Relaxed surfaces of RbS4V16 (Cmmm)

Miller indices refer to the conventional cell with roughly a = 4.3 Å, b = 34.9 Å, c = 4.3 Å. A slab's termination, or an adsorbate's site, needn't be the most stable one. Unless it was free, the lattice is the bulk crystal's, which may come from another functional.

A (010) slab (2 Rb, 8 S and 32 V atoms, net moment 1.6 μB), relaxed in r2SCAN:
42
Lattice="6.1363 0 0 -0.0142 6.1363 0 0 0 33.3737" pbc="T T F"
Rb 6.135 0.001 8.09
S 1.527 1.531 10.56
S 4.601 1.532 10.554
S 1.521 4.605 10.553
S 4.594 4.605 10.56
V 3.061 3.068 11.548
V 0 0 11.614
V 3.068 0 11.566
V -0.007 3.068 11.566
V 1.533 1.537 13.08
V 4.596 1.537 13.069
V 1.526 4.599 13.069
V 4.588 4.599 13.08
V 0 0 14.51
V 3.068 0 14.502
V -0.007 3.068 14.502
V 3.061 3.068 14.497
V 1.53 1.534 15.962
V 4.599 1.534 15.959
V 1.523 4.603 15.961
V 4.592 4.602 15.962
V 0 0 17.414
V 3.068 0 17.412
V -0.007 3.068 17.412
V 3.061 3.068 17.413
V 1.531 1.534 18.872
V 4.599 1.534 18.864
V 1.523 4.602 18.877
V 4.591 4.602 18.872
V -0.004 3.071 20.294
V 3.058 3.071 20.304
V -0.011 6.133 20.304
V 3.051 6.133 20.294
V 1.531 1.534 21.807
V 4.599 1.534 21.76
V 1.524 4.602 21.826
V 4.592 4.602 21.807
S 3.071 0.003 22.813
S 6.134 0.002 22.82
S 3.064 3.066 22.821
S 6.127 3.065 22.813
Rb 4.6 1.533 25.284

A (110) slab (3 Rb, 12 S and 48 V atoms, net moment 2.8 μB), relaxed in r2SCAN:
63
Lattice="4.334 0 0 0 17.6082 0 0 0 28.1917" pbc="T T F"
S 0 3.154 7.622
V 2.167 3.864 8.29
V 0 5.359 8.519
S 2.167 14.682 8.778
V 2.167 6.657 8.942
V 0 8.2 8.973
Rb 0 17.494 8.98
V 2.167 9.518 9.106
V 2.167 12.31 9.222
V 0 10.995 9.275
V 0 13.803 9.308
S 2.167 2.354 10.098
V 0 3.393 10.239
V 2.167 4.907 10.57
V 0 6.369 10.797
V 2.167 7.844 11.026
V 0 9.37 11.157
V 2.167 10.856 11.252
V 0 12.323 11.325
V 2.167 13.902 11.303
S 0 14.911 11.395
S 0 2.165 12.32
V 2.167 3.103 12.454
V 0 4.643 12.664
V 2.167 6.09 12.855
V 0 7.611 13.015
V 2.167 9.15 13.146
V 0 10.677 13.288
V 2.167 12.133 13.415
V 0 13.634 13.536
S 2.167 14.618 13.619
Rb 0 17.072 14.096
S 2.167 1.919 14.573
V 0 2.903 14.656
V 2.167 4.403 14.777
V 0 5.859 14.904
V 2.167 7.386 15.046
V 0 8.925 15.176
V 2.167 10.447 15.337
V 0 11.894 15.527
V 2.167 13.433 15.738
S 0 14.371 15.871
S 0 1.625 16.796
V 2.167 2.634 16.889
V 0 4.213 16.867
V 2.167 5.681 16.939
V 0 7.167 17.035
V 2.167 8.693 17.166
V 0 10.167 17.394
V 2.167 11.63 17.622
V 0 13.143 17.952
S 2.167 14.182 18.093
V 0 2.733 18.883
V 0 5.541 18.917
V 2.167 4.227 18.97
V 2.167 7.018 19.085
V 0 8.336 19.218
Rb 0 16.651 19.211
V 2.167 9.88 19.25
S 2.167 1.854 19.413
V 0 11.177 19.672
V 2.167 12.672 19.902
S 0 13.383 20.57

A (131) slab (4 Rb, 16 S and 64 V atoms, net moment 1.2 μB), relaxed in r2SCAN:
84
Lattice="6.1363 0 0 -1.5234 18.0697 0 0 0 28.892" pbc="T T F"
V 0.007 5.69 8.149
V 3.082 5.674 8.135
S 1.544 3.997 8.9
S 4.612 3.991 8.905
V 0.007 8.081 8.926
V 3.073 8.115 8.939
Rb 3.033 0.657 9.578
V 0.007 10.644 9.677
V 3.074 10.766 9.744
V 1.539 6.281 9.982
V 4.616 6.284 9.98
V 0.005 13.326 10.323
V 3.064 13.499 10.509
S -0.007 15.697 10.569
V 1.544 8.981 10.744
S 3.068 15.896 10.659
V 0.012 4.259 10.781
V 3.076 4.281 10.788
V 4.606 8.983 10.752
V 1.563 11.811 11.528
V 4.581 11.807 11.526
V 0.011 7.112 11.79
V 3.073 7.12 11.792
S 1.549 2.849 11.939
S 4.609 2.855 11.946
V 4.586 14.728 12.049
V 1.541 14.772 12.062
V 0.007 10.026 12.548
V 3.071 10.01 12.561
V 1.542 5.253 12.739
V 4.609 5.265 12.736
Rb -1.494 18.06 12.721
V -0.001 12.862 13.273
V 3.068 12.884 13.32
V 1.541 8.117 13.586
V 4.602 8.124 13.567
V 3.077 3.323 13.778
V 0.011 3.357 13.79
S 0 15.295 13.866
S 3.061 15.333 13.873
V 1.538 11.048 14.356
V 4.602 11.049 14.351
V 0 6.24 14.536
V 3.072 6.239 14.541
S 1.538 1.993 15.026
S 4.613 1.955 15.019
V 1.527 13.931 15.102
V 4.597 13.965 15.114
V -0.003 9.172 15.306
V 3.072 9.164 15.325
V 1.538 4.426 15.619
V 4.606 4.404 15.572
V -0.004 12.035 16.153
V 3.065 12.024 16.156
Rb 1.508 17.297 16.171
V 1.53 7.262 16.344
V 4.603 7.278 16.331
V -0.003 2.516 16.83
V 3.088 2.56 16.843
S 3.065 14.433 16.946
S -0.011 14.439 16.953
V 1.527 10.176 17.102
V 4.601 10.169 17.1
V -0.025 5.477 17.364
V 3.093 5.481 17.365
V -0.006 8.307 18.148
V 3.068 8.305 18.14
V 1.526 13.03 18.111
V 4.598 13.007 18.104
S 4.606 1.392 18.233
S 1.545 1.591 18.323
V 4.61 3.79 18.383
V 1.533 3.962 18.568
V -0.001 11.007 18.909
V 3.058 11.005 18.912
V 4.6 6.522 19.148
V 1.53 6.645 19.215
Rb 4.641 16.632 19.314
V 1.53 9.208 19.966
V 4.601 9.174 19.953
S -0.006 13.291 19.992
S 3.062 13.298 19.987
V 1.531 11.598 20.743
V 4.592 11.614 20.757

A (001) slab (3 Rb, 12 S and 48 V atoms, net moment 7 μB), relaxed in r2SCAN with the first 21 atoms held:
63
Lattice="4.3441 0 0 -2.172 17.4737 0 0 0 26.7351" pbc="T T F"
Rb 0 0 12.284
S 2.172 2.598 12.284
V 0 3.64 12.284
V 2.172 5.118 12.284
V 0 6.554 12.284
V 2.172 8.004 12.284
V 0 9.47 12.284
V 2.172 10.92 12.284
V 0 12.356 12.284
V 2.172 13.834 12.284
S 0 14.876 12.284
S 0 2.607 14.451
V 2.172 3.618 14.451
V 0 5.129 14.451
V 2.172 6.551 14.451
V 0 8.014 14.451
V 2.172 9.46 14.451
V 0 10.923 14.451
V 2.172 12.344 14.451
V 0 13.856 14.451
S 2.172 14.867 14.451
S 2.172 2.888 7.468
S 0 14.586 7.468
Rb 0 0 7.623
V 0 3.739 8.026
V 2.172 5.246 8.016
V 0 12.227 8.016
V 2.172 13.735 8.026
V 0 6.573 8.182
V 2.172 8.047 8.187
V 0 9.426 8.187
V 2.172 10.9 8.182
S 0 2.494 10.037
V 2.172 3.513 10.029
V 0 13.96 10.029
S 2.172 14.98 10.037
V 0 5.068 10.154
V 2.172 6.539 10.229
V 0 7.99 10.223
V 2.172 9.484 10.223
V 0 10.934 10.229
V 2.172 12.406 10.154
V 0 6.515 16.522
V 2.172 7.99 16.513
V 0 9.484 16.513
V 2.172 10.959 16.522
V 2.172 5.068 16.574
V 0 12.405 16.574
S 2.172 2.494 16.678
V 0 3.529 16.682
V 2.172 13.945 16.682
S 0 14.979 16.678
Rb 0 0 17.751
V 2.172 6.5 18.5
V 0 7.997 18.538
V 2.172 9.477 18.538
V 0 10.974 18.5
V 0 5.237 18.641
V 2.172 12.237 18.641
V 2.172 3.697 18.692
V 0 13.777 18.692
S 0 2.951 19.281
S 2.172 14.523 19.281

A (111) slab (4 Rb, 16 S and 64 V atoms, net moment 2.8 μB), relaxed in r2SCAN with the first 30 atoms held:
84
Lattice="6.1363 0 0 1.5376 17.541 0 0 0 28.1264" pbc="T T F"
V 4.599 13.647 11.989
V 1.531 13.669 11.991
Rb 4.599 17.273 12.307
V 6.129 3.336 12.624
V 3.061 3.358 12.626
V 3.061 6.26 12.881
V 6.129 6.257 12.88
V 3.061 9.165 13.136
V 6.129 9.155 13.135
V 3.061 12.04 13.388
V 6.129 12.029 13.387
S 6.129 14.541 13.608
S 3.061 14.55 13.608
S 1.523 2.186 14.063
S 4.592 2.195 14.064
V 1.523 4.696 14.283
V 4.592 4.707 14.284
V 1.523 7.571 14.536
V 4.592 7.581 14.536
V 1.523 10.476 14.791
V 4.592 10.479 14.791
V 1.523 13.378 15.045
V 4.592 13.4 15.047
Rb 1.523 17.004 15.364
V 3.054 3.067 15.68
V 6.122 3.089 15.682
V 3.054 5.989 15.937
V 6.122 5.992 15.937
V 3.054 8.887 16.191
V 6.122 8.897 16.192
S 1.478 3.245 7.721
V 4.607 5.289 8.315
V 1.547 5.574 8.259
V 4.602 8.07 8.581
V 1.527 8.235 8.56
Rb 0.227 0.119 8.771
V 1.559 10.89 8.798
V 4.618 10.867 8.784
V 1.532 13.432 8.979
V 4.607 13.46 8.974
V 3.005 3.652 9.538
V 6.168 3.691 9.565
V 3.098 6.516 9.929
V 6.108 6.52 9.933
V 3.072 9.404 10.158
V 6.136 9.4 10.164
S 3.067 14.699 10.341
S 6.14 14.7 10.343
V 3.069 12.169 10.442
V 6.144 12.166 10.441
S 4.593 2.466 10.797
S 1.522 2.435 10.973
V 1.53 4.949 11.212
V 4.594 4.922 11.244
V 1.532 7.823 11.537
V 4.596 7.818 11.536
V 1.541 10.729 11.812
V 4.601 10.718 11.812
V 3.054 11.791 16.438
V 6.128 11.825 16.416
S 3.058 14.284 16.693
S 6.123 14.32 16.692
S 1.537 1.909 17.341
S 4.595 1.922 17.311
V 1.533 4.467 17.317
V 4.583 4.474 17.311
V 1.532 7.341 17.52
V 4.594 7.347 17.537
V 4.618 10.235 17.744
V 1.488 10.246 17.75
V 1.515 13.19 18.177
V 4.599 13.157 18.17
V 3.078 3.065 18.658
V 6.132 3.082 18.659
V 3.019 5.844 18.878
V 6.198 5.896 18.899
V 3.036 8.575 19.113
V 6.126 8.68 19.077
Rb 4.458 16.599 19.156
V 6.125 11.465 19.317
V 3.071 11.264 19.38
S 4.596 4.369 19.927
S 3.058 13.548 19.895
S 6.125 13.776 19.86

A (171) slab (4 Rb, 16 S and 64 V atoms, net moment 8.4 μB), relaxed in r2SCAN with the first 30 atoms held:
84
Lattice="6.1363 0 0 -1.5093 20.5097 0 0 0 26.2246" pbc="T T F"
V 0.05 19.305 11.53
V 3.118 19.313 11.535
S 4.634 5.008 11.747
S 1.566 5.015 11.752
Rb 3.104 8.032 11.805
S 4.641 11.049 11.859
S 1.573 11.057 11.863
V 1.58 17.261 12.075
V 4.648 17.269 12.08
V 0.028 3.325 12.514
V 3.097 3.343 12.525
V 0.043 15.222 12.623
V 3.111 15.22 12.621
V 1.559 1.252 13.041
V 4.627 1.262 13.047
V 1.573 13.206 13.184
V 4.641 13.196 13.178
V 1.58 19.745 13.602
V 4.648 19.748 13.604
V 0.035 11.115 13.7
V 3.104 11.133 13.711
V 0.043 17.706 14.149
V 3.111 17.698 14.144
S 1.559 3.401 14.361
S 4.627 3.409 14.366
Rb 0.028 6.426 14.419
S 1.566 9.442 14.473
S 4.634 9.45 14.477
V 1.573 15.663 14.694
V 4.641 15.655 14.689
Rb 4.717 7.146 7.421
V 1.547 16.559 8.085
V 4.602 16.595 8.143
S 4.644 4.005 8.235
V 0.078 2.183 8.572
V 3.094 2.175 8.592
V 0.041 14.461 8.562
V 3.119 14.458 8.563
S 1.627 6.307 8.663
V 1.564 0.254 9.038
V 4.623 0.271 9.035
S 1.58 12.745 9.096
S 4.645 12.74 9.103
V 1.609 18.801 9.524
V 4.681 18.808 9.512
V 0.178 4.792 9.837
V 2.995 4.774 9.851
V 0.054 16.774 10.113
V 3.099 16.786 10.111
V 1.586 2.763 10.477
V 4.636 2.771 10.486
V 1.58 14.767 10.569
V 4.646 14.786 10.573
V 0.023 0.791 11.036
V 3.109 0.777 11.049
V 0.042 12.664 11.015
V 3.109 12.668 11.024
V 0.023 1.79 15.201
V 3.09 1.794 15.209
V 0.023 13.681 15.176
V 3.109 13.667 15.188
V 1.546 11.695 15.748
V 4.632 11.687 15.738
V 0.043 20.201 15.656
V 3.113 20.182 15.652
V 1.569 18.193 16.112
V 4.66 18.182 16.113
V 0.137 9.684 16.373
V 2.954 9.666 16.388
V 0.014 16.166 16.701
V 3.078 16.159 16.712
S 1.552 1.713 17.129
S 4.623 1.718 17.122
V 1.568 14.204 17.187
V 4.645 14.187 17.19
S 1.505 8.151 17.561
V 0.038 12.283 17.632
V 0.013 0 17.661
V 3.054 12.275 17.653
V 1.582 20.507 17.662
S 4.624 10.453 17.99
V 0.075 18.408 18.14
V 3.157 18.372 18.082
Rb 4.551 7.312 18.804

A (111) slab (4 Rb, 16 S and 64 V atoms, net moment 1.5 μB), relaxed in r2SCAN:
84
Lattice="6.1363 0 0 1.5376 17.541 0 0 0 27.6712" pbc="T T F"
S 1.545 3.228 7.789
S 4.608 3.468 7.764
V 4.605 5.751 8.334
V 1.55 5.512 8.437
Rb 3.168 0.357 8.501
V 1.557 8.33 8.681
V 4.653 8.47 8.666
V 1.496 11.081 8.859
V 4.547 11.116 8.869
V 1.528 13.659 8.948
V 4.582 13.633 8.956
V 3.068 3.804 9.491
V 6.153 3.769 9.484
V 3.052 6.725 9.994
V 6.18 6.718 9.994
S 6.121 14.963 10.248
V 3.066 9.637 10.255
V 6.142 9.639 10.254
S 3.058 14.97 10.26
V 3.053 12.438 10.48
V 6.112 12.435 10.473
S 1.55 2.583 10.943
S 4.608 2.619 10.944
V 1.546 5.077 11.286
V 4.614 5.113 11.253
V 1.543 8.032 11.593
V 4.618 8.023 11.58
V 1.519 11.01 11.877
V 4.594 11.023 11.876
V 1.52 13.996 11.938
V 4.595 14.04 11.932
Rb 1.536 17.485 12.128
V 3.077 3.431 12.599
V 6.142 3.46 12.595
V 3.078 6.428 12.906
V 6.151 6.424 12.912
V 3.06 9.436 13.19
V 6.133 9.436 13.214
V 3.056 12.397 13.422
V 6.124 12.41 13.426
S 3.061 14.916 13.538
S 6.121 14.929 13.537
S 4.614 2.344 14.135
S 1.538 2.357 14.133
V 1.543 4.876 14.249
V 4.611 4.863 14.245
V 1.539 7.837 14.481
V 4.602 7.836 14.457
V 1.521 10.844 14.765
V 4.584 10.848 14.759
V 1.522 13.842 15.072
V 4.593 13.812 15.077
Rb 4.6 17.328 15.543
V 6.14 3.232 15.739
V 3.079 3.277 15.733
V 3.08 6.263 15.794
V 6.141 6.25 15.795
V 3.056 9.24 16.078
V 6.117 9.249 16.092
V 3.053 12.196 16.385
V 6.121 12.16 16.418
S 3.049 14.689 16.728
S 6.127 14.654 16.727
V 1.546 4.835 17.191
V 4.623 4.838 17.198
S 1.541 2.303 17.412
S 4.614 2.309 17.424
V 1.533 7.636 17.416
V 4.593 7.634 17.417
V 1.547 10.548 17.677
V 4.555 10.555 17.677
V 1.531 13.469 18.18
V 4.582 13.503 18.187
V 3.071 3.613 18.723
V 6.153 3.64 18.715
V 3.102 6.191 18.812
V 6.188 6.156 18.802
V 6.082 8.803 19.006
V 3.041 8.943 18.99
V 3.048 11.761 19.234
Rb 7.567 16.915 19.17
V 6.13 11.522 19.337
S 6.127 13.804 19.907
S 3.054 14.044 19.883

A (151) slab (4 Rb, 16 S and 64 V atoms, net moment 1 μB), relaxed in r2SCAN with the first 41 atoms held:
84
Lattice="6.1363 0 0 1.5518 19.0831 0 0 0 29.848" pbc="T T F"
V 1.552 13.082 12.29
V 4.62 13.085 12.291
S 3.089 17.321 12.475
S 6.158 17.313 12.471
V 1.545 6.547 12.772
V 4.613 6.536 12.767
V 3.082 11.129 13.108
V 6.151 11.137 13.111
V 1.552 15.75 13.461
V 4.62 15.77 13.47
V 6.143 4.546 13.569
V 3.075 4.566 13.578
V 1.545 9.188 13.931
V 4.613 9.179 13.927
V 3.082 13.77 14.267
V 6.151 13.78 14.272
S 1.538 2.996 14.564
S 4.606 3.004 14.567
V 3.075 7.234 14.749
V 6.143 7.231 14.748
Rb 0 0 14.924
V 4.613 11.849 15.099
V 1.545 11.852 15.1
S 3.082 16.079 15.281
S 6.151 16.088 15.284
V 1.538 5.303 15.576
V 4.606 5.313 15.581
V 3.075 9.904 15.921
V 6.143 9.895 15.917
V 1.545 14.537 16.279
V 4.613 14.517 16.27
V 3.068 3.313 16.378
V 6.136 3.333 16.387
V 1.538 7.946 16.737
V 4.606 7.955 16.74
V 3.075 12.547 17.081
V 6.143 12.537 17.076
S 1.531 1.771 17.377
S 4.599 1.762 17.373
V 3.068 5.998 17.557
V 6.136 6.001 17.558
V 3.078 7.501 8.196
V 6.151 7.498 8.199
S 1.549 5.735 8.768
S 4.611 5.738 8.764
Rb 6.147 2.905 8.934
V 3.086 9.747 9.226
V 6.154 9.791 9.262
V 1.554 7.87 10.108
V 4.611 7.87 10.106
V 3.089 12.273 10.428
V 6.157 12.337 10.428
V 3.08 5.774 10.666
V 6.146 5.825 10.698
V 1.557 10.415 11.189
V 4.612 10.416 11.183
V 3.092 14.998 11.526
V 6.152 14.991 11.595
S 4.614 4.245 11.668
S 1.543 4.254 11.674
V 3.086 8.441 12.02
V 6.149 8.46 12.021
Rb 3.075 1.1 12.278
V 1.539 10.634 17.825
V 4.602 10.645 17.824
S 6.143 14.811 18.147
Rb 4.615 17.944 18.111
S 3.078 14.818 18.152
V 1.535 4.087 18.253
V 4.598 4.078 18.322
V 3.075 8.674 18.665
V 6.133 8.674 18.659
V 1.543 13.319 19.183
V 4.609 13.317 19.179
V 1.532 6.755 19.42
V 4.6 6.818 19.414
V 3.073 11.231 19.73
V 6.139 11.23 19.729
V 1.535 9.321 20.584
V 4.6 9.344 20.612
S 3.08 13.356 21.065
S 6.139 13.359 21.061
V 1.538 11.619 21.647
V 4.61 11.599 21.633

A (151) slab (4 Rb, 16 S and 64 V atoms, net moment 5.7 μB), relaxed in r2SCAN:
84
Lattice="6.1363 0 0 1.5518 19.0831 0 0 0 27.0386" pbc="T T F"
V 3.077 7.578 8.035
V 6.134 7.584 8.055
S 1.535 5.823 8.57
S 4.61 5.813 8.573
V 1.544 11.886 8.663
V 4.617 11.925 8.67
Rb 6.139 2.325 8.868
V 3.072 15.991 9.035
V 6.166 15.996 9.035
V 3.116 9.867 9.27
V 6.099 9.87 9.272
S 3.09 18.338 9.453
S 6.151 18.344 9.455
V 1.539 7.926 9.952
V 4.601 7.912 9.959
V 1.549 14.31 9.951
V 4.622 14.322 9.989
V 3.071 5.788 10.493
V 6.143 5.802 10.501
V 3.084 12.432 10.596
V 6.149 12.433 10.602
V 1.552 17.147 10.749
V 4.622 17.093 10.72
V 1.546 10.506 11.232
V 4.603 10.5 11.26
S 1.535 4.2 11.413
S 4.612 4.199 11.411
Rb 3.069 1.224 11.827
V 3.082 15.117 11.825
V 6.157 15.119 11.824
V 3.069 8.484 11.902
V 6.142 8.478 11.908
V 1.545 6.472 12.522
V 4.605 6.47 12.518
V 1.552 13.186 12.588
V 4.615 13.171 12.6
S 3.084 17.457 12.673
S 6.155 17.458 12.673
V 3.086 11.18 13.221
V 6.147 11.193 13.225
V 3.076 4.385 13.337
V 6.143 4.356 13.306
V 1.551 15.931 13.702
V 4.62 15.96 13.733
V 1.541 9.136 13.818
V 4.617 9.123 13.814
S 1.543 2.859 14.365
S 4.609 2.858 14.366
V 6.149 7.145 14.439
V 3.075 7.131 14.451
V 3.083 13.844 14.517
V 6.159 13.847 14.521
V 1.558 11.833 15.137
V 4.622 11.838 15.131
Rb 0.006 0.01 15.212
V 1.546 5.199 15.214
V 4.606 5.198 15.215
S 3.092 16.116 15.626
S 6.151 16.118 15.628
V 3.081 9.81 15.806
V 6.16 9.816 15.779
V 3.076 3.17 16.29
V 6.142 3.224 16.319
V 1.543 7.885 16.443
V 4.614 7.883 16.437
V 1.556 14.528 16.546
V 4.621 14.514 16.538
V 6.141 5.994 17.05
V 3.078 6.006 17.087
V 3.088 12.39 17.087
V 6.162 12.404 17.08
S 1.537 1.978 17.586
S 4.612 1.972 17.583
V 1.512 10.45 17.769
V 4.664 10.446 17.767
V 1.555 4.325 18.004
V 4.597 4.32 18.003
Rb 4.624 17.991 18.17
V 3.083 8.431 18.375
V 6.147 8.392 18.369
S 3.092 14.494 18.469
S 6.154 14.504 18.466
V 1.55 12.738 19.004
V 4.629 12.733 18.984
